Relaxed surfaces of LiS6Nb10C15Ta6Ti2 (P31m)

Miller indices refer to the conventional cell with roughly a = 5.5 Å, c = 19.8 Å. A slab's termination, or an adsorbate's site, needn't be the most stable one. Unless it was free, the lattice is the bulk crystal's, which may come from another functional.

A (11-20) slab (60 C, 4 Li, 40 Nb, 24 S, 24 Ta and 8 Ti atoms), relaxed in r2SCAN with the first 80 atoms held:
160
Lattice="9.49 0 0 0 19.7655 0 0 0 28.6069" pbc="T T F"
Ta 1.582 5.98 12.016
Ta 4.745 5.98 12.016
Ta 7.908 5.98 12.016
Ta 1.586 11.211 12.019
Ta 4.745 11.211 12.011
Ta 7.904 11.211 12.019
C 1.602 15.017 12.028
C 4.745 15.017 11.993
C 7.888 15.017 12.028
S 1.582 17.96 12.016
S 4.745 17.96 12.016
S 7.908 17.96 12.016
S 0 1.767 12.939
S 3.155 1.767 12.924
S 6.335 1.767 12.924
C 0 4.744 12.93
C 3.163 4.744 12.929
C 6.327 4.744 12.929
Nb 0 8.646 12.929
Nb 3.164 8.646 12.93
Nb 6.326 8.646 12.93
C 0 12.492 12.943
C 3.151 12.492 12.922
C 6.339 12.492 12.922
Nb 0 16.291 12.938
Nb 3.156 16.291 12.925
Nb 6.334 16.291 12.925
Li 4.745 0.024 13.843
Nb 1.582 3.425 13.843
Nb 4.745 3.429 13.843
Nb 7.908 3.425 13.843
C 1.582 7.263 13.843
C 4.745 7.263 13.843
C 7.908 7.263 13.843
C 1.582 9.981 13.843
C 4.745 9.986 13.843
C 7.908 9.981 13.843
Ti 1.582 13.817 13.843
Nb 4.745 13.848 13.843
Ti 7.908 13.817 13.843
C 0 15.017 14.732
Ta 0 5.98 14.756
Ta 3.163 5.98 14.756
Ta 6.327 5.98 14.756
Ta 0 11.211 14.751
Ta 3.159 11.211 14.758
Ta 6.331 11.211 14.758
C 3.143 15.017 14.767
C 6.347 15.017 14.767
S 0 17.96 14.756
S 3.163 17.96 14.756
S 6.327 17.96 14.756
S 1.59 1.767 15.664
S 4.745 1.767 15.679
S 7.9 1.767 15.664
C 1.582 4.744 15.669
C 4.745 4.744 15.669
C 7.908 4.744 15.669
Nb 1.581 8.646 15.669
Nb 4.745 8.646 15.669
Nb 7.909 8.646 15.669
C 1.594 12.492 15.662
C 4.745 12.492 15.683
C 7.896 12.492 15.662
Nb 1.589 16.291 15.664
Nb 4.745 16.291 15.678
Nb 7.901 16.291 15.664
Li 0 0.024 16.582
Nb 0 3.429 16.582
Nb 3.163 3.425 16.582
Nb 6.327 3.425 16.582
C 0 7.263 16.582
C 3.163 7.263 16.582
C 6.327 7.263 16.582
C 0 9.986 16.582
C 3.163 9.981 16.582
C 6.327 9.981 16.582
Nb 0 13.848 16.582
Ti 3.163 13.817 16.582
Ti 6.327 13.817 16.582
Nb 0 8.674 7.754
Nb 3.164 8.676 7.754
Nb 6.326 8.676 7.754
C 1.582 7.276 8.375
C 4.745 7.277 8.376
C 7.908 7.276 8.375
C 1.581 10.072 8.369
C 4.745 10.076 8.367
C 7.909 10.072 8.369
Ta 0 6.119 9.396
Ta 3.165 6.117 9.398
Ta 6.325 6.117 9.398
Ta 0 11.217 9.398
Ta 3.165 11.226 9.404
Ta 6.325 11.226 9.404
S 1.569 1.891 9.949
S 7.921 1.891 9.949
S 4.745 1.952 9.916
C 1.583 4.804 10.149
C 4.745 4.814 10.15
C 7.907 4.804 10.149
Nb 1.582 8.671 10.213
Nb 4.745 8.673 10.213
Nb 7.908 8.671 10.213
C 1.594 12.536 10.216
C 4.745 12.53 10.237
C 7.896 12.536 10.216
Nb 0 3.42 10.982
Nb 3.165 3.415 10.981
Nb 6.325 3.415 10.981
Li 0 0.048 11.109
C 0 7.278 11.097
C 3.164 7.28 11.098
C 6.326 7.28 11.098
C 0 10.026 11.076
C 3.163 10.022 11.077
C 6.327 10.022 11.077
Nb 0 13.738 11.266
Ti 3.166 13.726 11.254
Ti 6.324 13.726 11.254
Ta 1.582 5.987 17.339
Ta 4.745 5.991 17.339
Ta 7.908 5.987 17.339
Ta 4.745 11.282 17.349
Ta 1.582 11.29 17.355
Ta 7.908 11.29 17.355
C 1.605 14.99 17.532
C 4.745 14.975 17.524
C 7.885 14.99 17.532
S 1.576 17.923 17.616
S 4.745 17.901 17.609
S 7.914 17.923 17.616
C 0 4.89 18.417
C 3.158 4.888 18.416
C 6.332 4.888 18.416
C 0 12.412 18.365
C 3.149 12.403 18.353
C 6.341 12.403 18.353
Nb 0 16.249 18.535
Nb 3.145 16.253 18.545
Nb 6.345 16.253 18.545
S 0 1.867 18.666
S 3.174 1.872 18.717
S 6.316 1.872 18.717
Nb 1.574 3.677 19.15
Nb 7.916 3.677 19.15
Ti 1.587 13.676 19.143
Nb 4.745 13.68 19.141
Ti 7.903 13.676 19.143
Nb 4.745 3.698 19.157
Li 4.745 19.612 19.262
C 0 14.728 20.253
C 3.145 14.733 20.275
C 6.345 14.733 20.275
S 0 17.726 20.66
S 3.173 17.741 20.685
S 6.317 17.741 20.685
Nb 1.568 15.898 21.033
Nb 4.745 15.893 21.045
Nb 7.922 15.898 21.033

A (11-22) slab (60 C, 4 Li, 40 Nb, 24 S, 24 Ta and 8 Ti atoms), relaxed in r2SCAN with the first 71 atoms held:
160
Lattice="9.49 0 0 0 20.5109 0 0 0 27.7349" pbc="T T F"
C 0 13.993 11.716
C 3.151 13.987 11.696
C 6.339 13.987 11.696
S 1.59 2.921 11.923
S 4.745 2.925 11.938
S 7.9 2.921 11.923
S 0 19.747 12.002
S 3.163 19.747 12.002
S 6.327 19.747 12.002
Ti 1.582 15.511 12.229
Nb 4.745 15.54 12.221
Ti 7.908 15.511 12.229
Nb 0 4.768 12.364
Nb 3.163 4.764 12.365
Nb 6.327 4.764 12.365
Ta 1.582 7.47 12.562
Ta 4.745 7.47 12.562
Ta 7.908 7.47 12.562
Nb 0 10.283 12.73
Nb 3.164 10.283 12.73
Nb 6.326 10.283 12.73
C 0 16.904 12.766
C 3.143 16.914 12.8
C 6.347 16.914 12.8
Li 0 1.487 13.273
C 1.582 11.814 13.254
C 4.745 11.819 13.252
C 7.908 11.814 13.254
Nb 1.589 18.381 13.324
Nb 4.745 18.385 13.337
Nb 7.901 18.381 13.324
C 0 6.523 13.773
C 3.163 6.523 13.772
C 6.327 6.523 13.772
Ta 0 13.241 13.8
Ta 3.159 13.243 13.808
Ta 6.331 13.243 13.808
C 1.582 9.194 13.98
C 4.745 9.194 13.98
C 7.908 9.194 13.98
C 1.594 14.719 14.336
C 7.896 14.719 14.336
C 4.745 14.725 14.356
S 0 3.656 14.578
S 3.155 3.652 14.563
S 6.335 3.652 14.563
S 1.582 20.478 14.642
S 4.745 20.478 14.642
S 7.908 20.478 14.642
Ti 3.163 16.243 14.869
Ti 6.327 16.243 14.869
Nb 0 16.272 14.86
Nb 1.582 5.496 15.005
Nb 4.745 5.5 15.004
Nb 7.908 5.496 15.005
Ta 0 8.202 15.202
Ta 3.163 8.202 15.202
Ta 6.327 8.202 15.202
Nb 1.581 11.015 15.37
Nb 4.745 11.015 15.37
Nb 7.909 11.015 15.37
C 1.602 17.646 15.439
C 4.745 17.636 15.406
C 7.888 17.646 15.439
Li 4.745 2.219 15.913
C 3.163 12.546 15.893
C 6.327 12.546 15.893
C 0 12.551 15.892
Nb 0 19.116 15.977
Nb 3.156 19.113 15.964
Nb 6.334 19.113 15.964
Nb 0 8.917 7.761
Nb 3.164 8.919 7.761
Nb 6.326 8.919 7.761
C 1.581 10.422 7.988
C 4.745 10.426 7.985
C 7.909 10.422 7.988
C 1.582 7.725 8.732
C 4.745 7.725 8.731
C 7.908 7.725 8.732
Ta 0 11.804 8.685
Ta 3.167 11.816 8.686
Ta 6.323 11.816 8.686
C 1.598 13.288 9.091
C 4.745 13.293 9.113
C 7.892 13.288 9.091
S 1.579 18.749 9.092
S 7.911 18.749 9.092
S 4.745 18.962 9.198
Nb 0 14.713 9.766
Ti 3.16 14.698 9.756
Ti 6.33 14.698 9.756
Ta 0 6.876 10.02
Ta 3.164 6.877 10.02
Ta 6.326 6.877 10.02
Nb 1.581 9.562 10.129
Nb 4.745 9.564 10.128
Nb 7.909 9.562 10.129
C 4.745 16.147 10.119
C 1.587 16.128 10.157
C 7.903 16.128 10.157
Nb 3.163 17.654 10.537
Nb 6.327 17.654 10.537
C 0 11.118 10.612
C 3.166 11.114 10.612
C 6.324 11.114 10.612
Nb 0 17.655 10.56
Li 4.745 0.659 10.711
C 1.584 5.821 11.116
C 4.745 5.818 11.114
C 7.906 5.821 11.116
Ta 1.595 12.529 11.243
Ta 4.745 12.541 11.237
Ta 7.895 12.529 11.243
C 0 8.459 11.337
C 3.164 8.459 11.338
C 6.326 8.459 11.338
Ta 1.583 14.016 16.289
Ta 4.745 14.012 16.285
Ta 7.907 14.016 16.289
C 1.585 7.27 16.465
C 4.745 7.273 16.468
C 7.905 7.27 16.465
C 0 9.956 16.571
C 3.164 9.954 16.569
C 6.326 9.954 16.569
C 0 15.382 16.948
C 3.15 15.371 16.937
C 6.34 15.371 16.937
S 1.602 4.443 17.3
S 4.745 4.437 17.317
S 7.888 4.443 17.3
Ti 1.588 16.824 17.344
Nb 4.745 16.832 17.331
Ti 7.902 16.824 17.344
S 3.172 0.639 17.625
S 6.318 0.639 17.625
S 0 0.642 17.652
Ta 1.581 8.949 17.684
Ta 7.909 8.949 17.684
Ta 4.745 8.953 17.685
Nb 0 6.285 17.765
Nb 3.17 6.279 17.777
Nb 6.32 6.279 17.777
C 0 18.159 18.087
C 3.146 18.159 18.096
C 6.344 18.159 18.096
Li 0 3.004 18.28
Nb 1.587 19.491 18.498
Nb 4.745 19.499 18.501
Nb 7.903 19.491 18.498
C 0 8.226 19.045
C 3.16 8.232 19.048
C 6.33 8.232 19.048
Nb 1.584 7.286 20.105
Nb 4.745 7.293 20.108
Nb 7.906 7.286 20.105
S 0 5.404 20.18
S 3.167 5.429 20.213
S 6.323 5.429 20.213

A (11-21) slab (60 C, 4 Li, 40 Nb, 24 S, 24 Ta and 8 Ti atoms), relaxed in r2SCAN with the first 68 atoms held:
160
Lattice="9.49 0 0 -4.745 19.9545 0 0 0 27.8429" pbc="T T F"
Ta -1.586 11.982 11.623
Ta 1.586 11.982 11.623
Ta 4.745 11.981 11.616
Nb 0 4.148 11.785
Nb 3.163 4.145 11.785
Nb 6.327 4.145 11.785
Nb -3.156 17.139 11.824
Nb 0 17.141 11.837
Nb 3.156 17.139 11.824
Li 0 0.776 12.252
Ta -1.582 6.801 12.339
Ta 1.582 6.801 12.339
Ta 4.745 6.801 12.339
C -3.151 13.375 12.343
C 3.151 13.375 12.343
C 0 13.378 12.363
Nb 0 9.567 12.877
Nb 3.164 9.567 12.878
Nb 6.326 9.567 12.878
Ti -1.582 14.815 13.072
Ti 1.582 14.815 13.072
Nb 4.745 14.845 13.068
C 0 5.702 13.413
C 3.163 5.702 13.413
C 6.327 5.702 13.413
S -3.163 19.044 13.408
S 0 19.043 13.408
S 3.163 19.044 13.408
C -1.582 11.015 13.599
C 1.582 11.015 13.599
C 4.745 11.02 13.598
S 0 2.754 13.832
S 3.155 2.752 13.817
S 6.335 2.752 13.817
C -3.143 16.13 13.823
C 0 16.125 13.789
C 3.143 16.13 13.823
C -1.582 8.322 13.972
C 1.582 8.322 13.972
C 4.745 8.322 13.972
Ta 0 12.357 14.329
Ta 3.159 12.358 14.337
Ta 6.331 12.358 14.337
Nb 1.582 4.521 14.499
Nb 4.745 4.525 14.498
Nb 7.908 4.521 14.499
Nb -1.589 17.515 14.537
Nb 1.589 17.515 14.537
Nb 4.745 17.517 14.55
Li 4.745 1.152 14.966
Ta 0 7.177 15.053
Ta 3.163 7.177 15.052
Ta 6.327 7.177 15.052
C -1.594 13.752 15.056
C 1.594 13.752 15.056
C 4.745 13.754 15.077
Nb -1.581 9.943 15.591
Nb 1.581 9.943 15.591
Nb 4.745 9.943 15.591
Ti -3.163 15.191 15.786
Nb 0 15.222 15.781
Ti 3.163 15.191 15.786
C 1.582 6.078 16.127
C 4.745 6.078 16.127
C 7.908 6.078 16.127
S -1.582 19.42 16.121
S 1.582 19.42 16.121
S 4.745 19.42 16.121
Nb 0 8.867 7.752
Nb 3.164 8.869 7.752
Nb 6.326 8.869 7.752
C -1.581 10.334 8.167
C 1.581 10.334 8.167
C 4.745 10.338 8.164
C -1.582 7.565 8.563
C 1.582 7.565 8.563
C 4.745 7.567 8.563
Ta 0 11.612 9.026
Ta 3.165 11.623 9.03
Ta 6.325 11.623 9.03
C -1.598 13.031 9.648
C 1.598 13.031 9.648
Ta 0 6.566 9.733
Ta 3.165 6.565 9.735
Ta 6.325 6.565 9.735
C 4.745 13.03 9.673
Nb -1.582 9.209 10.187
Nb 1.582 9.209 10.187
Nb 4.745 9.21 10.187
Ti -3.165 14.346 10.521
Ti 3.165 14.346 10.521
Nb 0 14.364 10.529
S -1.58 18.384 10.486
S 1.58 18.384 10.486
S 4.745 18.517 10.579
C 1.583 5.392 10.691
C 4.745 5.397 10.688
C 7.907 5.392 10.691
S 1.573 2.505 10.934
S 7.917 2.505 10.934
S 4.745 2.557 10.899
C 0 10.673 10.856
C 3.163 10.668 10.857
C 6.327 10.668 10.857
C -1.583 15.694 11.136
C 1.583 15.694 11.136
C 4.745 15.699 11.107
C 0 7.954 11.254
C 3.164 7.956 11.256
C 6.326 7.956 11.256
C 0 11.406 16.31
C 3.161 11.4 16.316
C 6.329 11.4 16.316
C 4.745 16.484 16.545
S 4.745 3.149 16.643
S 1.585 3.154 16.646
S 7.905 3.154 16.646
C 0 8.736 16.639
C 3.163 8.732 16.636
C 6.327 8.732 16.636
C -1.606 16.501 16.553
C 1.606 16.501 16.553
Ta -1.582 12.803 16.902
Ta 1.582 12.803 16.902
Ta 4.745 12.796 16.898
Nb 0 4.928 17.319
Nb 3.155 4.929 17.326
Nb 6.335 4.929 17.326
Nb -3.151 17.916 17.338
Nb 0 17.902 17.325
Nb 3.151 17.916 17.338
Ta -1.581 7.576 17.589
Ta 1.581 7.576 17.589
Ta 4.745 7.577 17.588
Li 0 1.446 17.737
C -3.149 14.056 17.728
C 0 14.066 17.742
C 3.149 14.056 17.728
Ti -1.588 15.441 18.328
Ti 1.588 15.441 18.328
Nb 4.745 15.446 18.327
Li 4.745 2.073 18.783
C 0 6.688 18.846
C 3.16 6.687 18.846
C 6.33 6.687 18.846
S -3.17 19.702 19.235
S 0 19.676 19.221
S 3.17 19.702 19.235
C -3.145 16.661 19.278
C 0 16.666 19.259
C 3.145 16.661 19.278
S 0 3.75 19.623
S 3.164 3.765 19.674
S 6.326 3.765 19.674
Nb 1.573 5.622 19.776
Nb 4.745 5.646 19.786
Nb 7.917 5.622 19.776
Nb -1.586 17.924 19.859
Nb 1.586 17.924 19.859
Nb 4.745 17.933 19.867

A (11-23) slab (75 C, 5 Li, 50 Nb, 30 S, 30 Ta and 10 Ti atoms), relaxed in r2SCAN with the first 110 atoms held:
200
Lattice="9.49 0 0 -4.745 21.4061 0 0 0 30.3958" pbc="T T F"
C 0 17.363 11.728
C -3.143 17.377 11.76
C 3.143 17.377 11.76
Nb -1.589 18.897 12.1
Nb 1.589 18.897 12.1
Nb 4.745 18.902 12.112
Nb 0 10.788 12.509
Nb 3.164 10.788 12.51
Nb 6.326 10.788 12.51
S 1.59 3.382 12.616
S 4.745 3.388 12.63
S 7.9 3.382 12.616
Ta -1.582 7.976 12.69
Ta 1.582 7.976 12.69
Ta 4.745 7.976 12.69
Nb 0 5.27 12.826
Nb 3.163 5.266 12.828
Nb 6.327 5.266 12.828
C -1.582 12.372 12.84
C 1.582 12.372 12.84
C 4.745 12.376 12.838
S -1.582 21.141 13.149
S 1.582 21.141 13.149
S 4.745 21.141 13.149
Ta 0 13.855 13.206
Ta 3.159 13.858 13.213
Ta 6.331 13.858 13.213
C -1.594 15.388 13.556
C 1.594 15.388 13.556
C 4.745 15.396 13.575
C -1.582 9.862 13.884
C 1.582 9.862 13.884
C 4.745 9.862 13.884
Ti -3.163 16.966 13.897
Nb 0 16.994 13.885
Ti 3.163 16.966 13.897
C 0 7.185 14.008
C 3.163 7.185 14.007
C 6.327 7.185 14.007
Li 0 2.126 14.133
C -1.602 18.428 14.29
C 1.602 18.428 14.29
C 4.745 18.415 14.258
Nb -3.156 19.949 14.629
Nb 3.156 19.949 14.629
Nb 0 19.954 14.642
Nb -1.581 11.84 15.039
Nb 1.581 11.84 15.039
Nb 4.745 11.839 15.039
S 3.155 4.434 15.146
S 6.335 4.434 15.146
S 0 4.44 15.16
Ta 0 9.028 15.219
Ta 3.163 9.028 15.219
Ta 6.327 9.028 15.219
Nb 1.582 6.318 15.357
Nb 4.745 6.321 15.356
Nb 7.908 6.318 15.357
C 0 13.428 15.367
C 3.163 13.423 15.369
C 6.327 13.423 15.369
S 1.582 0.787 15.679
S 4.745 0.787 15.679
S 7.908 0.787 15.679
Ta -1.586 14.91 15.743
Ta 1.586 14.91 15.743
Ta 4.745 14.907 15.736
C -3.151 16.44 16.085
C 0 16.448 16.105
C 3.151 16.44 16.085
C 0 10.913 16.413
C 3.163 10.913 16.413
C 6.327 10.913 16.413
Ti -1.582 18.017 16.426
Ti 1.582 18.017 16.426
Nb 4.745 18.046 16.414
C -1.582 8.237 16.537
C 1.582 8.237 16.537
C 4.745 8.237 16.537
Li 4.745 3.178 16.663
C -3.143 19.48 16.82
C 0 19.467 16.787
C 3.143 19.48 16.82
Nb -1.589 21.001 17.159
Nb 1.589 21.001 17.159
Nb 4.745 21.006 17.171
Nb 0 12.891 17.568
Nb 3.164 12.891 17.569
Nb 6.326 12.891 17.569
S 1.59 5.486 17.676
S 4.745 5.492 17.689
S 7.9 5.486 17.676
Ta -1.582 10.08 17.749
Ta 1.582 10.08 17.749
Ta 4.745 10.08 17.749
Nb 0 7.373 17.885
Nb 3.163 7.369 17.887
Nb 6.327 7.369 17.887
C -1.582 14.475 17.899
C 1.582 14.475 17.899
C 4.745 14.48 17.897
S 0 1.839 18.208
S 3.163 1.839 18.208
S 6.327 1.839 18.208
Ta -3.159 15.962 18.273
Ta 0 15.959 18.265
Ta 3.159 15.962 18.273
C -1.594 17.492 18.615
C 1.594 17.492 18.615
C 4.745 17.5 18.634
Nb 0 8.831 7.746
Nb 3.164 8.833 7.746
Nb 6.326 8.833 7.746
C -1.581 10.35 7.787
C 1.581 10.35 7.787
C 4.745 10.352 7.783
S 4.745 18.607 7.763
S -1.575 18.696 7.812
S 1.575 18.696 7.812
Ta 0 11.81 8.311
Ta 3.166 11.82 8.311
Ta 6.324 11.82 8.311
C -1.597 13.323 8.541
C 1.597 13.323 8.541
C 4.745 13.33 8.565
C -1.582 7.765 8.857
C 1.582 7.765 8.857
C 4.745 7.766 8.857
Ti -3.166 14.803 9.036
Nb 0 14.819 9.045
Ti 3.166 14.803 9.036
C 4.745 16.246 9.209
C -1.584 16.26 9.242
C 1.584 16.26 9.242
Nb -3.146 17.8 9.383
Nb 0 17.814 9.436
Nb 3.146 17.8 9.383
Nb -1.581 9.762 10.014
Nb 1.581 9.762 10.014
Nb 4.745 9.765 10.013
Ta 0 7.078 10.24
Ta 3.164 7.079 10.241
Ta 6.326 7.079 10.241
C 0 11.365 10.307
C 3.166 11.362 10.308
C 6.324 11.362 10.308
S -3.169 20.001 10.54
S 3.169 20.001 10.54
S 0 20.052 10.554
Ta -1.597 12.843 10.759
Ta 1.597 12.843 10.759
Ta 4.745 12.856 10.753
C -3.15 14.354 11.057
C 0 14.362 11.07
C 3.15 14.354 11.057
C 0 8.813 11.351
C 3.164 8.814 11.352
C 6.326 8.814 11.352
Ti -1.587 15.953 11.417
Ti 1.587 15.953 11.417
Nb 4.745 15.975 11.408
C 1.584 6.163 11.454
C 4.745 6.159 11.452
C 7.906 6.163 11.454
Li 4.745 1.139 11.856
Ti -3.161 18.969 18.819
Nb 0 18.976 18.805
Ti 3.161 18.969 18.819
Li 0 4.264 18.913
C -1.581 11.988 18.892
C 1.581 11.988 18.892
C 4.745 11.988 18.892
C 0 9.303 19.119
C 3.16 9.303 19.117
C 6.33 9.303 19.117
C -1.6 20.436 19.381
C 1.6 20.436 19.381
C 4.745 20.428 19.375
Nb 1.579 0.423 19.508
Nb 4.745 0.432 19.503
Nb 7.911 0.423 19.508
Ta 0 11.128 20.117
Ta 3.164 11.127 20.116
Ta 6.326 11.127 20.116
S 0 6.585 20.31
S 3.15 6.598 20.312
S 6.34 6.598 20.312
Nb -1.574 8.483 20.543
Nb 1.574 8.483 20.543
Nb 4.745 8.504 20.532
C -1.584 10.584 21.556
C 1.584 10.584 21.556
C 4.745 10.585 21.56
Li 4.745 5.87 21.882
Nb 0 9.79 22.733
Nb 3.151 9.799 22.731
Nb 6.339 9.799 22.731
S -1.58 7.958 23.07
S 1.58 7.958 23.07
S 4.745 7.951 23.069

A (2-1-11) slab (60 C, 4 Li, 40 Nb, 24 S, 24 Ta and 8 Ti atoms), relaxed in r2SCAN with the first 92 atoms held:
160
Lattice="9.49 0 0 4.745 19.9545 0 0 0 29.5267" pbc="T T F"
Ti 3.163 12.934 11.779
Ti 6.327 12.934 11.779
Nb 9.49 12.965 11.783
S 3.155 0.748 11.928
S 6.335 0.748 11.928
S 9.49 0.745 11.943
C 3.163 3.696 12.342
C 6.327 3.696 12.342
C 9.49 3.696 12.342
Ta 4.745 10.228 12.32
Ta 7.904 10.226 12.328
Ta 11.076 10.226 12.328
Li 9.49 18.85 12.598
C 4.745 14.001 12.825
Nb 3.164 7.561 12.878
Nb 6.326 7.561 12.878
Nb 9.49 7.561 12.877
C 7.888 13.996 12.859
C 11.092 13.996 12.859
Nb 1.582 2.264 13.065
Nb 4.745 2.268 13.066
Nb 7.908 2.264 13.065
S 4.745 16.912 13.252
S 7.908 16.912 13.252
S 11.072 16.912 13.252
C 3.151 11.371 13.399
C 6.339 11.371 13.399
C 9.49 11.369 13.419
C 1.582 6.066 13.592
C 4.745 6.066 13.592
C 7.908 6.066 13.592
Nb 6.334 15.134 13.923
Nb 9.49 15.132 13.936
Nb 12.646 15.134 13.923
C 4.745 8.763 13.966
C 7.908 8.758 13.965
C 11.072 8.758 13.965
Ta 3.163 4.67 14.321
Ta 6.327 4.67 14.321
Ta 9.49 4.67 14.321
Nb 4.745 12.589 14.496
Ti 7.908 12.558 14.492
Ti 11.072 12.558 14.492
S 1.59 0.371 14.642
S 7.9 0.371 14.642
S 4.745 0.369 14.657
Ta 3.159 9.85 15.041
Ta 6.331 9.85 15.041
Ta 9.49 9.851 15.034
C 1.582 3.32 15.055
C 4.745 3.32 15.056
C 7.908 3.32 15.055
Li 4.745 18.474 15.312
C 9.49 13.624 15.538
Nb 4.745 7.185 15.591
Nb 7.909 7.185 15.591
Nb 11.071 7.185 15.591
C 6.347 13.62 15.573
C 12.633 13.62 15.573
Nb 3.163 1.888 15.779
Nb 6.327 1.888 15.779
Nb 9.49 1.892 15.779
S 6.327 16.536 15.965
S 9.49 16.536 15.965
S 12.653 16.536 15.965
C 4.745 10.992 16.133
C 7.896 10.995 16.112
C 11.084 10.995 16.112
C 3.163 5.69 16.306
C 6.327 5.69 16.306
C 9.49 5.69 16.306
Nb 4.745 14.756 16.65
Nb 7.901 14.758 16.636
Nb 11.079 14.758 16.636
C 3.163 8.382 16.679
C 6.327 8.382 16.679
C 9.49 8.387 16.68
Ta 1.582 4.294 17.034
Ta 4.745 4.294 17.034
Ta 7.908 4.294 17.034
Ti 3.163 12.182 17.206
Ti 6.327 12.182 17.206
Nb 9.49 12.213 17.21
S 4.745 19.948 17.37
S 7.9 19.95 17.355
S 11.08 19.95 17.355
Ta 4.745 9.475 17.747
C 3.163 2.944 17.769
C 6.327 2.944 17.769
C 9.49 2.944 17.769
Ta 7.904 9.474 17.755
Ta 11.076 9.474 17.755
Nb 3.164 8.279 7.768
Nb 6.326 8.279 7.768
Nb 9.49 8.282 7.767
C 4.745 6.815 8.207
C 7.908 6.815 8.206
C 11.072 6.815 8.206
C 4.745 9.589 8.558
C 7.909 9.587 8.558
C 11.07 9.587 8.558
S 1.576 1.294 8.959
S 4.745 1.318 8.98
S 7.913 1.294 8.959
Ta 3.164 5.53 9.074
Ta 6.326 5.53 9.074
Ta 9.49 5.539 9.07
C 1.584 4.125 9.62
C 4.745 4.132 9.625
C 7.906 4.125 9.62
Ta 3.165 10.601 9.733
Ta 6.325 10.601 9.733
Ta 9.49 10.598 9.725
Li 4.745 19.674 9.769
Nb 3.172 2.647 10.23
Nb 6.318 2.647 10.23
Nb 9.49 2.672 10.228
Nb 4.745 7.959 10.203
Nb 7.908 7.959 10.202
Nb 11.072 7.959 10.202
C 4.745 11.819 10.697
C 7.893 11.835 10.669
C 11.087 11.835 10.669
C 3.164 6.447 10.904
C 6.326 6.447 10.904
C 9.49 6.448 10.902
C 3.164 9.181 11.231
C 6.326 9.181 11.231
C 9.49 9.19 11.228
Ta 1.581 5.006 11.675
Ta 4.745 5.004 11.673
Ta 7.909 5.006 11.675
Li 9.49 17.944 17.863
Nb 1.579 1.627 18.288
Nb 4.745 1.633 18.283
Nb 7.911 1.627 18.288
C 4.745 13.185 18.301
C 7.883 13.203 18.311
C 11.096 13.203 18.311
C 3.149 10.473 18.836
C 6.341 10.473 18.836
C 9.49 10.49 18.838
S 4.745 16.072 18.811
S 7.913 16.096 18.81
S 11.067 16.096 18.81
Nb 6.336 14.318 19.494
Nb 9.49 14.305 19.484
Nb 12.644 14.318 19.494
Nb 4.745 11.684 19.739
Ti 7.904 11.677 19.738
Ti 11.076 11.677 19.738
C 3.146 12.56 21
C 6.344 12.56 21
C 9.49 12.557 20.975
S 6.33 15.469 21.823
S 9.49 15.465 21.794
S 12.649 15.469 21.823
Nb 4.745 13.618 21.92
Nb 7.915 13.602 21.915
Nb 11.065 13.602 21.915
